Relaxed structures from a DFT study of Ru on S's site in free-standing monolayer 2H-WS2

They can include metastable forms and reference structures, such as a clean host or a free molecule. Learned potentials proposed many of the starting structures, and made any amorphous part.

A slab (RuS71W36, charge +2), relaxed in r2SCAN+rVV10:
108
Lattice="19.0199 0 0 -9.5099 16.4717 0 0 0 19" pbc="T T F"
S -0.014 1.82 7.833
S 3.199 1.822 7.93
S 15.832 1.817 7.932
S -1.593 4.621 7.888
S 1.594 4.603 7.93
S 14.248 4.576 7.949
S -3.182 7.337 7.939
S 0.001 7.366 7.922
S -4.758 10.064 7.946
S -1.581 10.083 7.946
S -6.331 12.792 7.94
S -3.153 12.806 7.947
S -7.89 15.526 7.891
S -4.715 15.534 7.924
S 7.907 15.546 7.934
S 6.356 1.833 7.965
S 9.509 1.832 7.974
S 12.669 1.836 7.97
S 4.756 4.575 7.969
S 7.921 4.576 7.98
S 11.084 4.573 7.972
S 3.182 7.332 7.964
S 6.339 7.315 7.979
S 9.499 7.314 7.973
S 12.667 7.321 7.958
S 1.597 10.079 7.959
S 4.757 10.063 7.973
S 7.918 10.056 7.972
S 11.09 10.054 7.958
S 0.009 12.816 7.96
S 3.172 12.811 7.972
S 6.34 12.798 7.97
S 9.503 12.795 7.95
S 4.73 15.541 7.964
S -1.568 15.559 7.96
S 1.586 15.558 7.973
W 1.514 2.703 9.419
W -1.563 2.792 9.426
W -9.458 16.468 9.431
W 9.516 0.001 9.536
W 12.68 0.011 9.534
W 4.752 2.733 9.513
W 7.926 2.745 9.54
W 11.089 2.745 9.538
W 14.281 2.745 9.512
W -0.009 5.523 9.465
W 3.158 5.492 9.513
W 6.33 5.484 9.541
W 9.507 5.489 9.542
W 12.677 5.495 9.523
W 15.842 5.498 9.49
W -4.758 8.238 9.512
W -1.59 8.249 9.499
W 1.582 8.243 9.514
W 4.756 8.235 9.539
W 7.923 8.233 9.541
W 11.087 8.231 9.528
W -6.338 10.976 9.512
W -3.172 10.979 9.511
W 0.005 10.985 9.52
W 3.175 10.984 9.535
W 6.338 10.975 9.538
W 9.513 10.975 9.523
W -4.745 13.715 9.501
W -1.578 13.728 9.521
W 1.585 13.726 9.534
W 4.765 13.72 9.534
W 7.934 13.739 9.512
W 11.097 13.714 9.492
W -6.316 16.446 9.468
W -3.164 16.464 9.515
W 6.322 16.459 9.5
S 3.111 1.788 11.021
S 15.921 1.836 11.044
S 1.519 4.544 11.02
S -1.568 4.575 11.03
S -7.916 15.57 11.032
S 7.966 15.612 11.045
S 6.328 1.819 11.087
S 9.509 1.829 11.105
S 12.699 1.842 11.09
S 4.728 4.559 11.089
S 7.918 4.573 11.106
S 11.1 4.578 11.098
S 14.275 4.584 11.072
S -3.167 7.32 11.065
S -0.012 7.328 11.057
S 3.155 7.315 11.086
S 6.335 7.315 11.106
S 9.51 7.32 11.104
S 12.683 7.324 11.086
S -4.755 10.065 11.079
S -1.588 10.067 11.075
S 1.583 10.065 11.087
S 4.754 10.065 11.104
S 7.93 10.068 11.098
S 11.1 10.066 11.086
S -6.338 12.812 11.066
S -3.169 12.807 11.076
S -0.002 12.809 11.09
S 3.173 12.812 11.098
S 6.36 12.819 11.089
S 9.523 12.814 11.073
S -4.754 15.542 11.059
S -1.586 15.554 11.089
S 1.589 15.558 11.099
S 4.76 15.559 11.084
Ru 0.001 1.84 11.167

A slab (RuS71W36, charge +2, net moment 2 μB), relaxed in r2SCAN+rVV10:
108
Lattice="19.0199 0 0 -9.5099 16.4717 0 0 0 19" pbc="T T F"
S 0 1.83 7.753
S 3.189 1.828 7.824
S 15.834 1.829 7.825
S -1.592 4.59 7.825
S 1.593 4.592 7.823
S -7.915 15.542 7.825
S 7.915 15.542 7.823
S 6.343 1.837 7.882
S 9.51 1.835 7.893
S 12.678 1.837 7.881
S 4.76 4.578 7.878
S 7.927 4.578 7.896
S 11.094 4.578 7.896
S 14.261 4.578 7.879
S -3.177 7.319 7.882
S 0 7.338 7.865
S 3.178 7.32 7.881
S 6.344 7.32 7.895
S 9.51 7.32 7.9
S 12.677 7.32 7.896
S -4.76 10.063 7.893
S -1.588 10.068 7.885
S 1.589 10.068 7.884
S 4.76 10.063 7.892
S 7.927 10.063 7.895
S 11.094 10.063 7.896
S -6.345 12.805 7.882
S -3.17 12.807 7.886
S 0 12.811 7.887
S 3.17 12.807 7.884
S 6.345 12.805 7.881
S 9.51 12.805 7.878
S -4.74 15.547 7.866
S 4.74 15.548 7.865
S -1.581 15.559 7.885
S 1.582 15.558 7.885
W 0 0.033 9.34
W -1.555 2.728 9.342
W 1.557 2.73 9.338
W 3.163 0.004 9.394
W 6.337 0.003 9.439
W 9.511 0.002 9.449
W 12.683 0.004 9.438
W 15.857 0.003 9.394
W 4.742 2.745 9.43
W 14.28 2.745 9.43
W -3.163 5.477 9.43
W 0 5.482 9.394
W 3.163 5.479 9.43
W -1.587 8.232 9.438
W 1.586 8.23 9.438
W -3.173 10.979 9.45
W 0.001 10.979 9.446
W 3.172 10.98 9.449
W -7.932 13.738 9.431
W -4.759 13.727 9.439
W -1.587 13.728 9.446
W 1.587 13.726 9.446
W 4.761 13.727 9.438
W 7.932 13.739 9.429
W 7.921 2.747 9.454
W 11.099 2.746 9.453
W 6.336 5.487 9.453
W 9.511 5.49 9.46
W 12.683 5.489 9.453
W -4.753 8.231 9.454
W 4.756 8.232 9.453
W 7.925 8.236 9.46
W 11.095 8.235 9.46
W -6.343 10.984 9.454
W 6.343 10.982 9.453
W 9.511 10.985 9.453
S 3.1 1.819 10.958
S 6.32 1.83 11.002
S 9.51 1.83 11.013
S 12.701 1.83 11.002
S 15.92 1.818 10.959
S -1.54 4.521 10.959
S 1.541 4.521 10.958
S 4.739 4.566 11.001
S 7.92 4.573 11.017
S 11.101 4.573 11.017
S 14.281 4.566 11.001
S -3.16 7.302 11.002
S 0 7.299 10.983
S 3.16 7.303 11.001
S 6.336 7.317 11.017
S 9.51 7.32 11.021
S 12.685 7.317 11.017
S -4.755 10.065 11.013
S -1.584 10.059 11.005
S 1.585 10.058 11.005
S 4.755 10.066 11.012
S 7.926 10.072 11.017
S 11.094 10.071 11.017
S -6.35 12.829 11.003
S -3.175 12.815 11.006
S 0 12.811 11.005
S 3.177 12.815 11.004
S 6.351 12.828 11.001
S 9.509 12.83 11.001
S -7.95 15.623 10.959
S -4.774 15.567 10.984
S -1.591 15.56 11.006
S 1.592 15.559 11.005
S 4.774 15.567 10.983
S 7.95 15.621 10.957
Ru 0.012 1.827 11.247

A slab (RuS71W36, net moment 2 μB), relaxed in r2SCAN+rVV10:
108
Lattice="19.0199 0 0 -9.5099 16.4717 0 0 0 19" pbc="T T F"
S 0 1.829 7.742
S 3.184 1.83 7.805
S 15.837 1.83 7.806
S -1.591 4.591 7.805
S 1.592 4.593 7.804
S 0 7.338 7.845
S -7.916 15.54 7.805
S -4.738 15.548 7.843
S 4.739 15.549 7.844
S 7.914 15.539 7.805
S 6.341 1.837 7.868
S 9.51 1.835 7.879
S 12.68 1.836 7.868
S 4.761 4.576 7.861
S 7.927 4.576 7.881
S 11.094 4.576 7.882
S 14.261 4.576 7.863
S -3.176 7.322 7.862
S 3.177 7.324 7.861
S 6.343 7.319 7.878
S 9.511 7.318 7.885
S 12.678 7.319 7.88
S -4.758 10.064 7.875
S -1.588 10.07 7.866
S 1.587 10.071 7.865
S 4.758 10.064 7.873
S 7.926 10.061 7.877
S 11.095 10.061 7.878
S -6.342 12.804 7.862
S -3.168 12.808 7.866
S 0 12.813 7.868
S 3.168 12.808 7.866
S 6.341 12.803 7.861
S 9.51 12.803 7.857
S -1.581 15.559 7.869
S 1.581 15.559 7.869
W 0 0.038 9.323
W -1.553 2.729 9.326
W 1.553 2.729 9.323
W 3.164 0.001 9.376
W 6.336 0.002 9.423
W 9.51 0.001 9.436
W 12.684 0.002 9.423
W 15.857 0.001 9.377
W 4.735 2.743 9.415
W 7.92 2.744 9.441
W 11.101 2.744 9.441
W 14.285 2.742 9.416
W -3.161 5.48 9.411
W 0.001 5.482 9.377
W 3.163 5.482 9.408
W 6.336 5.487 9.438
W 9.51 5.489 9.447
W 12.685 5.487 9.439
W -4.752 8.232 9.437
W -1.585 8.233 9.42
W 1.585 8.234 9.419
W 4.753 8.233 9.435
W 7.925 8.235 9.444
W 11.096 8.235 9.445
W -6.341 10.984 9.436
W -3.171 10.981 9.432
W 0 10.981 9.429
W 3.171 10.981 9.431
W 6.341 10.983 9.435
W 9.51 10.984 9.435
W -7.93 13.738 9.409
W -4.758 13.729 9.42
W -1.586 13.728 9.431
W 1.586 13.727 9.43
W 4.758 13.728 9.42
W 7.93 13.736 9.408
S 3.078 1.817 10.941
S 15.94 1.817 10.943
S -1.54 4.515 10.937
S 1.543 4.518 10.934
S -7.956 15.629 10.933
S 7.955 15.623 10.931
S 6.314 1.829 10.989
S 9.51 1.828 11.002
S 12.706 1.828 10.989
S 4.734 4.565 10.984
S 7.918 4.572 11.005
S 11.102 4.572 11.006
S 14.287 4.565 10.986
S -3.157 7.303 10.986
S 0.001 7.299 10.966
S 3.158 7.304 10.984
S 6.333 7.317 11.002
S 9.51 7.321 11.009
S 12.687 7.317 11.003
S -4.753 10.067 10.998
S -1.583 10.06 10.99
S 1.584 10.06 10.989
S 4.754 10.067 10.997
S 7.925 10.072 11.001
S 11.095 10.073 11.002
S -6.35 12.831 10.985
S -3.176 12.816 10.99
S 0 12.811 10.992
S 3.176 12.815 10.99
S 6.35 12.829 10.984
S 9.51 12.832 10.982
S -4.776 15.567 10.969
S -1.592 15.559 10.992
S 1.592 15.558 10.993
S 4.776 15.566 10.968
Ru 0.009 1.809 11.258

A slab (RuS71W36, charge +1, net moment 3 μB), relaxed in r2SCAN+rVV10:
108
Lattice="19.0199 0 0 -9.5099 16.4717 0 0 0 19" pbc="T T F"
S 0.001 1.83 7.757
S 3.192 1.827 7.828
S 15.832 1.829 7.83
S -1.593 4.591 7.83
S 1.593 4.595 7.827
S -7.913 15.54 7.83
S 7.914 15.54 7.828
S 6.345 1.836 7.886
S 9.511 1.834 7.897
S 12.676 1.836 7.886
S 4.762 4.579 7.882
S 7.928 4.578 7.899
S 11.094 4.578 7.899
S 14.259 4.578 7.884
S -3.178 7.321 7.887
S 0 7.34 7.87
S 3.178 7.322 7.885
S 6.344 7.321 7.899
S 9.511 7.32 7.903
S 12.677 7.321 7.9
S -4.759 10.063 7.898
S -1.588 10.069 7.889
S 1.588 10.069 7.889
S 4.759 10.064 7.896
S 7.927 10.062 7.899
S 11.095 10.062 7.9
S -6.343 12.804 7.887
S -3.169 12.806 7.89
S 0 12.811 7.891
S 3.169 12.806 7.888
S 6.343 12.804 7.885
S 9.511 12.804 7.883
S -4.737 15.546 7.871
S 4.738 15.546 7.87
S -1.58 15.557 7.889
S 1.581 15.557 7.889
W -0.001 0.031 9.344
W -1.556 2.727 9.347
W 1.56 2.731 9.341
W 3.165 0.003 9.4
W 6.339 0.003 9.446
W 12.682 0.002 9.445
W 15.856 0.003 9.4
W 4.743 2.745 9.436
W 14.278 2.744 9.437
W -3.163 5.479 9.437
W 0 5.484 9.4
W 3.164 5.48 9.435
W -1.587 8.233 9.445
W 1.587 8.233 9.445
W -7.931 13.737 9.437
W -4.758 13.726 9.446
W 4.759 13.726 9.444
W 7.931 13.737 9.435
W 9.51 0.001 9.456
W 7.923 2.746 9.459
W 11.099 2.746 9.459
W 6.338 5.489 9.458
W 9.511 5.49 9.466
W 12.683 5.489 9.46
W -4.754 8.232 9.46
W 4.755 8.232 9.459
W 7.926 8.235 9.465
W 11.095 8.235 9.466
W -6.342 10.983 9.461
W -3.171 10.979 9.457
W 0 10.979 9.453
W 3.172 10.98 9.455
W 6.343 10.983 9.459
W 9.51 10.983 9.459
W -1.586 13.727 9.453
W 1.587 13.727 9.452
S 3.102 1.819 10.964
S 6.322 1.83 11.01
S 9.511 1.83 11.022
S 12.699 1.83 11.01
S 15.919 1.818 10.965
S -1.54 4.521 10.965
S 1.542 4.522 10.963
S 4.741 4.567 11.007
S 7.921 4.573 11.026
S 11.1 4.573 11.026
S 14.28 4.566 11.009
S -3.16 7.303 11.011
S 0.001 7.3 10.991
S 3.161 7.304 11.009
S 6.336 7.317 11.025
S 9.51 7.32 11.03
S 12.684 7.317 11.026
S -4.754 10.065 11.023
S -1.584 10.06 11.015
S 1.585 10.06 11.014
S 4.755 10.066 11.021
S 7.926 10.07 11.025
S 11.094 10.07 11.026
S -6.35 12.827 11.011
S -3.175 12.814 11.015
S 0.001 12.811 11.016
S 3.175 12.815 11.014
S 6.35 12.827 11.009
S 9.509 12.828 11.008
S -7.95 15.623 10.966
S -4.772 15.567 10.992
S -1.59 15.559 11.015
S 1.591 15.558 11.014
S 4.773 15.566 10.99
S 7.949 15.62 10.962
Ru 0.017 1.829 11.243

A slab (RuS71W36, charge +1, net moment 3 μB), relaxed in HSE06:
108
Lattice="18.9535 0 0 -9.4768 16.4142 0 0 0 19" pbc="T T F"
S -0.001 1.824 7.724
S 3.177 1.826 7.794
S 15.779 1.827 7.795
S -1.591 4.572 7.795
S 1.59 4.574 7.793
S -0.001 7.312 7.837
S -7.891 15.486 7.795
S -4.724 15.494 7.839
S 4.724 15.494 7.837
S 7.892 15.485 7.794
S 6.321 1.831 7.856
S 9.477 1.829 7.867
S 12.633 1.831 7.855
S 4.745 4.563 7.853
S 7.9 4.562 7.87
S 11.054 4.562 7.87
S 14.209 4.563 7.853
S -3.167 7.294 7.855
S 3.167 7.295 7.855
S 6.322 7.296 7.87
S 9.477 7.295 7.875
S 12.632 7.295 7.87
S -4.743 10.028 7.867
S -1.583 10.034 7.857
S 1.583 10.034 7.857
S 4.743 10.028 7.866
S 7.899 10.027 7.87
S 11.055 10.027 7.87
S -6.323 12.76 7.856
S -3.158 12.762 7.858
S 0 12.767 7.859
S 3.159 12.763 7.857
S 6.323 12.76 7.855
S 9.477 12.759 7.853
S -1.576 15.504 7.858
S 1.575 15.504 7.857
W 0 0.035 9.304
W -1.548 2.717 9.306
W 1.55 2.72 9.302
W 3.147 0.007 9.362
W 6.314 0.003 9.409
W 9.477 0.002 9.42
W 12.639 0.003 9.407
W 15.806 0.007 9.361
W 4.723 2.736 9.401
W 7.893 2.737 9.425
W 11.06 2.736 9.425
W 14.231 2.736 9.401
W -3.152 5.458 9.401
W 0 5.458 9.361
W 3.152 5.458 9.4
W 6.315 5.47 9.425
W 9.477 5.471 9.433
W 12.639 5.469 9.425
W -4.737 8.203 9.425
W -1.581 8.202 9.408
W 1.581 8.203 9.407
W 4.738 8.203 9.424
W 7.897 8.207 9.433
W 11.056 8.207 9.433
W -6.321 10.945 9.425
W -3.16 10.942 9.42
W 0 10.941 9.416
W 3.161 10.942 9.419
W 6.321 10.945 9.425
W 9.477 10.946 9.425
W -7.905 13.691 9.401
W -4.743 13.679 9.409
W -1.581 13.679 9.416
W 1.581 13.679 9.416
W 4.743 13.68 9.408
W 7.905 13.691 9.401
S 3.086 1.813 10.923
S 15.867 1.812 10.923
S -1.532 4.503 10.923
S 1.533 4.503 10.921
S 0 7.271 10.947
S -4.76 15.515 10.948
S 4.76 15.515 10.947
S -7.923 15.571 10.924
S 7.923 15.57 10.922
S 6.297 1.823 10.97
S 9.477 1.823 10.981
S 12.657 1.823 10.969
S 4.723 4.551 10.969
S 7.892 4.557 10.987
S 11.061 4.556 10.987
S 14.231 4.55 10.969
S -3.148 7.277 10.97
S 3.148 7.278 10.969
S 6.313 7.292 10.987
S 9.477 7.295 10.992
S 12.641 7.292 10.987
S -4.737 10.031 10.982
S -1.578 10.024 10.973
S 1.579 10.024 10.972
S 4.738 10.031 10.981
S 7.897 10.036 10.987
S 11.056 10.036 10.987
S -6.328 12.784 10.97
S -3.164 12.771 10.973
S 0 12.766 10.974
S 3.165 12.771 10.973
S 6.328 12.784 10.969
S 9.477 12.784 10.969
S -1.586 15.505 10.973
S 1.586 15.505 10.973
Ru 0.014 1.822 11.276

A slab (RuS71W36, net moment 2 μB), relaxed in HSE06:
108
Lattice="18.9535 0 0 -9.4768 16.4142 0 0 0 19" pbc="T T F"
S 0 1.823 7.732
S 3.171 1.825 7.789
S 6.317 1.831 7.85
S 12.636 1.83 7.848
S 15.785 1.825 7.79
S -1.586 4.571 7.788
S 1.587 4.575 7.787
S 4.744 4.56 7.843
S 14.211 4.56 7.844
S -3.165 7.296 7.843
S -0.001 7.312 7.825
S 3.165 7.298 7.84
S -1.582 10.035 7.846
S 1.581 10.036 7.844
S -6.321 12.761 7.844
S -3.158 12.764 7.847
S -0.001 12.769 7.848
S 3.157 12.764 7.845
S 6.319 12.76 7.841
S 9.478 12.759 7.839
S -7.891 15.487 7.789
S -4.724 15.495 7.826
S -1.576 15.505 7.85
S 1.575 15.505 7.849
S 4.725 15.496 7.826
S 7.89 15.487 7.788
S 9.476 1.829 7.86
S 7.899 4.56 7.862
S 11.056 4.56 7.862
S 6.321 7.293 7.858
S 9.478 7.293 7.865
S 12.634 7.293 7.86
S -4.742 10.029 7.855
S 4.741 10.029 7.852
S 7.899 10.026 7.857
S 11.056 10.026 7.859
W 0.001 0.036 9.305
W -1.547 2.72 9.31
W 1.549 2.72 9.305
W 3.15 0.003 9.355
W 6.313 0.002 9.4
W 9.477 0.001 9.411
W 12.64 0.002 9.399
W 15.804 0.003 9.355
W 4.718 2.734 9.394
W 7.892 2.735 9.417
W 11.062 2.735 9.417
W 14.235 2.734 9.393
W -3.15 5.46 9.388
W 0 5.463 9.354
W 3.152 5.463 9.385
W 6.313 5.468 9.414
W 9.477 5.47 9.423
W 12.641 5.468 9.415
W -4.736 8.204 9.413
W -1.579 8.205 9.396
W 1.579 8.205 9.394
W 4.736 8.205 9.41
W 7.897 8.206 9.42
W 11.057 8.206 9.421
W -6.319 10.946 9.413
W -3.16 10.943 9.408
W 0 10.943 9.404
W 3.16 10.943 9.406
W 6.319 10.945 9.41
W 9.477 10.946 9.411
W -7.904 13.69 9.388
W -4.742 13.681 9.397
W -1.581 13.68 9.406
W 1.581 13.68 9.405
W 4.742 13.68 9.395
W 7.902 13.687 9.385
S 3.07 1.811 10.915
S 15.879 1.812 10.916
S -1.536 4.503 10.911
S 1.54 4.507 10.906
S 0.001 7.274 10.937
S -4.76 15.513 10.941
S 4.76 15.512 10.939
S -7.927 15.572 10.909
S 7.925 15.563 10.905
S 6.293 1.823 10.961
S 9.477 1.822 10.973
S 12.66 1.822 10.96
S 14.236 4.55 10.958
S 4.718 4.552 10.957
S 7.891 4.557 10.977
S 11.063 4.556 10.977
S -3.146 7.278 10.957
S 3.147 7.28 10.955
S 6.311 7.293 10.973
S 9.477 7.295 10.98
S 12.643 7.292 10.975
S -4.737 10.032 10.969
S -1.578 10.025 10.96
S 1.579 10.025 10.959
S 4.737 10.032 10.966
S 7.897 10.037 10.972
S 11.056 10.037 10.973
S -6.328 12.785 10.957
S -3.165 12.771 10.962
S 0 12.767 10.963
S 3.165 12.771 10.96
S 6.327 12.783 10.955
S 9.476 12.785 10.954
S -1.587 15.504 10.964
S 1.587 15.504 10.963
Ru 0.018 1.805 11.268

A slab (RuS71W36, charge +2, net moment 2 μB), relaxed in HSE06:
108
Lattice="18.9535 0 0 -9.4768 16.4142 0 0 0 19" pbc="T T F"
S 0.003 1.822 7.719
S 3.171 1.828 7.787
S 6.319 1.835 7.845
S 12.632 1.832 7.841
S 15.786 1.831 7.786
S -1.59 4.567 7.787
S 1.591 4.571 7.788
S 4.745 4.559 7.843
S 14.213 4.559 7.838
S -3.164 7.294 7.841
S 0.003 7.306 7.822
S 3.164 7.292 7.841
S -1.586 10.032 7.841
S 1.585 10.035 7.842
S -6.327 12.762 7.841
S -3.158 12.767 7.842
S 0.001 12.764 7.843
S 3.156 12.763 7.842
S 6.326 12.763 7.839
S 9.479 12.758 7.84
S -7.889 15.49 7.783
S -4.726 15.494 7.829
S -1.581 15.505 7.842
S 1.577 15.508 7.841
S 4.729 15.493 7.823
S 7.89 15.487 7.782
S 9.478 1.826 7.852
S 7.895 4.561 7.856
S 11.056 4.565 7.855
S 6.322 7.297 7.857
S 9.479 7.292 7.86
S 12.629 7.294 7.854
S -4.741 10.026 7.851
S 4.746 10.025 7.851
S 7.896 10.027 7.855
S 11.056 10.031 7.854
W -0.001 0.03 9.294
W -1.541 2.714 9.305
W 1.548 2.72 9.302
W 3.147 0.009 9.355
W 6.314 0.008 9.398
W 12.645 0 9.393
W 15.806 0.013 9.351
W 4.718 2.733 9.394
W 7.898 2.735 9.413
W 11.06 2.743 9.41
W 14.23 2.734 9.389
W -3.153 5.461 9.389
W -0.003 5.457 9.353
W 3.157 5.458 9.392
W 6.314 5.473 9.414
W 9.472 5.467 9.419
W 12.645 5.466 9.411
W -1.574 8.199 9.394
W 1.579 8.205 9.394
W 4.732 8.2 9.411
W 7.903 8.205 9.419
W 11.056 8.213 9.418
W 14.212 8.2 9.41
W -6.316 10.944 9.411
W -3.161 10.948 9.405
W -0.005 10.937 9.4
W 3.167 10.939 9.404
W 9.473 10.942 9.412
W 6.32 10.952 9.411
W -7.905 13.697 9.39
W -4.748 13.675 9.396
W -1.576 13.678 9.402
W 1.58 13.687 9.4
W 4.741 13.677 9.393
W 7.908 13.689 9.389
W -0.005 16.412 9.405
S 3.083 1.812 10.922
S 15.867 1.813 10.917
S -1.536 4.505 10.916
S 1.535 4.508 10.915
S 0.002 7.27 10.938
S -4.758 15.511 10.938
S 4.761 15.511 10.935
S -7.923 15.573 10.917
S 7.921 15.571 10.913
S 6.3 1.826 10.961
S 9.48 1.819 10.969
S 12.654 1.822 10.956
S 4.725 4.55 10.962
S 14.233 4.548 10.959
S 7.89 4.556 10.977
S 11.064 4.559 10.974
S -3.146 7.281 10.956
S 3.145 7.279 10.96
S 6.315 7.296 10.975
S 9.48 7.292 10.979
S 12.638 7.292 10.973
S -4.735 10.028 10.968
S -1.582 10.023 10.959
S 1.58 10.027 10.958
S 4.739 10.029 10.968
S 7.894 10.037 10.974
S 11.058 10.039 10.975
S -6.33 12.783 10.959
S -3.162 12.773 10.96
S 0.003 12.763 10.959
S 3.161 12.771 10.958
S 6.328 12.787 10.958
S 9.478 12.781 10.957
S -1.588 15.504 10.962
S 1.588 15.508 10.96
Ru 0.012 1.796 11.281

A slab (RuS71W36, charge -1, net moment 1 μB), relaxed in r2SCAN+rVV10:
108
Lattice="19.0199 0 0 -9.5099 16.4717 0 0 0 19" pbc="T T F"
S 0 1.843 7.803
S 3.202 1.828 7.823
S 15.819 1.829 7.824
S -1.591 4.585 7.84
S 1.591 4.586 7.839
S -7.908 15.547 7.831
S 7.908 15.547 7.831
S 6.355 1.829 7.871
S 9.51 1.829 7.885
S 12.666 1.829 7.872
S 4.763 4.584 7.875
S 7.929 4.581 7.89
S 11.091 4.581 7.89
S 14.257 4.584 7.875
S -3.171 7.325 7.889
S 0 7.32 7.887
S 3.172 7.325 7.889
S 6.342 7.329 7.898
S 9.51 7.329 7.901
S 12.678 7.329 7.898
S -4.755 10.066 7.9
S -1.584 10.061 7.897
S 1.585 10.061 7.897
S 4.756 10.066 7.9
S 7.926 10.072 7.901
S 11.095 10.072 7.901
S -6.339 12.807 7.886
S -3.164 12.801 7.889
S 0 12.802 7.893
S 3.165 12.802 7.89
S 6.34 12.808 7.887
S 9.51 12.815 7.884
S -4.73 15.543 7.858
S -1.577 15.548 7.882
S 1.578 15.548 7.882
S 4.731 15.543 7.859
W 0 0.044 9.362
W 3.186 0.004 9.399
W 15.835 0.005 9.4
W 1.598 2.723 9.373
W 4.761 2.743 9.421
W 7.926 2.744 9.446
W 11.094 2.744 9.446
W 14.259 2.743 9.422
W 17.423 2.722 9.375
W 0 5.469 9.424
W 3.168 5.482 9.433
W 6.34 5.491 9.45
W 12.68 5.491 9.45
W 15.852 5.482 9.433
W -7.924 13.745 9.433
W -4.751 13.728 9.442
W 4.752 13.728 9.442
W 7.925 13.745 9.433
W -3.164 16.469 9.435
W 0 16.468 9.447
W 3.165 16.469 9.435
W 9.51 5.493 9.457
W -4.752 8.234 9.46
W -1.584 8.228 9.455
W 1.584 8.227 9.455
W 4.752 8.234 9.46
W 7.925 8.242 9.464
W 11.096 8.242 9.463
W -6.339 10.988 9.46
W -3.168 10.978 9.459
W 0 10.975 9.459
W 3.168 10.978 9.46
W 6.34 10.988 9.46
W 9.51 10.993 9.459
W -1.583 13.723 9.451
W 1.584 13.723 9.452
S 3.128 1.825 10.961
S 6.33 1.828 10.998
S 9.51 1.828 11.009
S 12.69 1.828 10.998
S 15.892 1.825 10.962
S -1.563 4.502 10.973
S 1.563 4.502 10.972
S 4.747 4.564 10.997
S 7.922 4.572 11.013
S 11.098 4.572 11.013
S 14.273 4.564 10.998
S -3.163 7.3 11.013
S 0 7.29 11.006
S 3.163 7.299 11.013
S 6.337 7.317 11.02
S 9.51 7.322 11.023
S 12.683 7.317 11.02
S -4.754 10.067 11.022
S -1.584 10.057 11.021
S 1.584 10.057 11.021
S 4.754 10.067 11.023
S 7.926 10.077 11.024
S 11.095 10.077 11.023
S -6.346 12.836 11.008
S -3.172 12.815 11.014
S 0 12.81 11.017
S 3.173 12.815 11.014
S 6.347 12.836 11.009
S 9.51 12.844 11.005
S -7.946 15.643 10.955
S -4.761 15.567 10.989
S -1.587 15.558 11.008
S 1.588 15.558 11.008
S 4.761 15.567 10.989
S 7.947 15.644 10.956
Ru 0.002 1.786 11.197

A slab (RuS71W36, charge -1, net moment 3 μB), relaxed in r2SCAN+rVV10:
108
Lattice="19.0199 0 0 -9.5099 16.4717 0 0 0 19" pbc="T T F"
S 0 1.835 7.75
S 3.205 1.824 7.794
S 15.816 1.823 7.795
S -1.59 4.593 7.806
S 1.593 4.597 7.802
S 0 7.334 7.848
S -7.912 15.549 7.811
S -4.733 15.546 7.841
S 4.729 15.543 7.839
S 7.908 15.546 7.807
S 6.351 1.833 7.862
S 9.51 1.833 7.876
S 12.67 1.832 7.863
S 4.767 4.578 7.86
S 7.93 4.578 7.881
S 11.092 4.578 7.882
S 14.256 4.576 7.862
S -3.178 7.321 7.864
S 3.179 7.324 7.862
S 6.346 7.325 7.881
S 9.511 7.324 7.888
S 12.676 7.323 7.882
S -4.759 10.065 7.879
S -1.588 10.067 7.869
S 1.587 10.068 7.869
S 4.759 10.066 7.878
S 7.928 10.069 7.884
S 11.093 10.069 7.885
S -6.342 12.809 7.867
S -3.168 12.805 7.868
S -0.001 12.807 7.87
S 3.165 12.805 7.867
S 6.34 12.808 7.866
S 9.509 12.814 7.865
S -1.578 15.553 7.867
S 1.576 15.553 7.867
W -0.008 0.043 9.334
W 1.592 2.724 9.307
W 17.43 2.715 9.315
W 3.178 0.009 9.377
W 6.341 -0.001 9.42
W 9.51 -0.001 9.434
W 15.839 0.004 9.378
W 4.746 2.735 9.406
W 7.924 2.744 9.438
W 11.096 2.743 9.439
W 14.274 2.731 9.408
W -3.161 5.476 9.408
W 0.003 5.479 9.377
W 3.162 5.479 9.405
W 6.34 5.49 9.435
W 9.511 5.492 9.447
W 12.683 5.489 9.437
W -4.754 8.233 9.439
W -1.583 8.23 9.422
W 1.583 8.231 9.421
W 4.755 8.234 9.438
W 7.925 8.241 9.448
W 11.096 8.24 9.449
W -6.341 10.988 9.44
W -3.171 10.981 9.435
W -0.001 10.977 9.431
W 3.17 10.981 9.434
W 6.34 10.988 9.44
W 9.51 10.995 9.441
W -7.929 13.746 9.413
W -4.754 13.73 9.422
W -1.586 13.724 9.431
W 1.584 13.723 9.43
W 4.752 13.728 9.421
W 7.924 13.746 9.413
W 3.167 16.47 9.42
S 3.094 1.82 10.945
S 15.926 1.811 10.95
S -1.547 4.503 10.927
S 1.551 4.503 10.927
S -7.949 15.639 10.936
S 7.943 15.64 10.942
S 6.321 1.827 10.986
S 9.51 1.826 10.999
S 12.699 1.825 10.987
S 4.737 4.56 10.974
S 7.919 4.573 11.002
S 11.102 4.572 11.003
S 14.284 4.557 10.977
S -3.157 7.299 10.984
S 0 7.292 10.966
S 3.158 7.3 10.984
S 6.335 7.318 11.003
S 9.51 7.323 11.01
S 12.686 7.317 11.004
S -4.754 10.067 11
S -1.584 10.056 10.991
S 1.584 10.056 10.991
S 4.753 10.067 10.999
S 7.925 10.079 11.005
S 11.094 10.079 11.005
S -6.348 12.837 10.987
S -3.175 12.815 10.992
S -0.001 12.808 10.993
S 3.172 12.814 10.991
S 6.346 12.836 10.987
S 9.508 12.845 10.984
S -4.769 15.567 10.968
S -1.59 15.557 10.99
S 1.589 15.556 10.99
S 4.765 15.564 10.968
Ru -0.01 1.806 11.25
